Relaxed crystal structures

HgSn2As2 (C2/m), no spin, relaxed in r2SCAN+rVV10:
{"group": "C2/m", "cell": {"a": 7.205, "b": 4.068, "c": 9.988, "beta": 115.4}, "sites": [["Hg", "2a", 0, 0, 0], ["Sn", "4i", 0.4443, 0, 0.2214], ["As", "4i", 0.8687, 0, 0.3689]]}

Ti2AsTe2 (R-3m), relaxed in PBEsol:
{"group": "R-3m", "cell": {"a": 3.672, "c": 28.18}, "sites": [["Ti", "6c", 0, 0, 0.383], ["As", "3a", 0, 0, 0], ["Te", "6c", 0, 0, 0.2212]]}

MgSn2As2 (R-3m), relaxed in r2SCAN+rVV10:
{"group": "R-3m", "cell": {"a": 4.042, "c": 25.141}, "sites": [["Mg", "3a", 0, 0, 0], ["Sn", "6c", 0, 0, 0.2112], ["As", "6c", 0, 0, 0.397]]}

PbSn2As2 (R-3m), relaxed in r2SCAN+rVV10:
{"group": "R-3m", "cell": {"a": 4.135, "c": 26.61}, "sites": [["Pb", "3a", 0, 0, 0], ["Sn", "6c", 0, 0, 0.2081], ["As", "6c", 0, 0, 0.4055]]}

BaPb2As2 (R-3m), relaxed in r2SCAN+rVV10:
{"group": "R-3m", "cell": {"a": 4.374, "c": 28.648}, "sites": [["Ba", "3a", 0, 0, 0], ["Pb", "6c", 0, 0, 0.2124], ["As", "6c", 0, 0, 0.4057]]}

Cs2Li2As (R-3m), relaxed in r2SCAN+rVV10:
{"group": "R-3m", "cell": {"a": 4.523, "c": 33.099}, "sites": [["Cs", "6c", 0, 0, 0.4272], ["Li", "6c", 0, 0, 0.3253], ["As", "3a", 0, 0, 0]]}

Cs2Na2As (R-3m), relaxed in r2SCAN+rVV10:
{"group": "R-3m", "cell": {"a": 5.03, "c": 33.28}, "sites": [["Cs", "6c", 0, 0, 0.4268], ["Na", "6c", 0, 0, 0.3171], ["As", "3a", 0, 0, 0]]}

Cs2Na2Bi (R-3m), relaxed in r2SCAN+rVV10:
{"group": "R-3m", "cell": {"a": 5.394, "c": 34.123}, "sites": [["Cs", "6c", 0, 0, 0.4276], ["Na", "6c", 0, 0, 0.3156], ["Bi", "3a", 0, 0, 0]]}
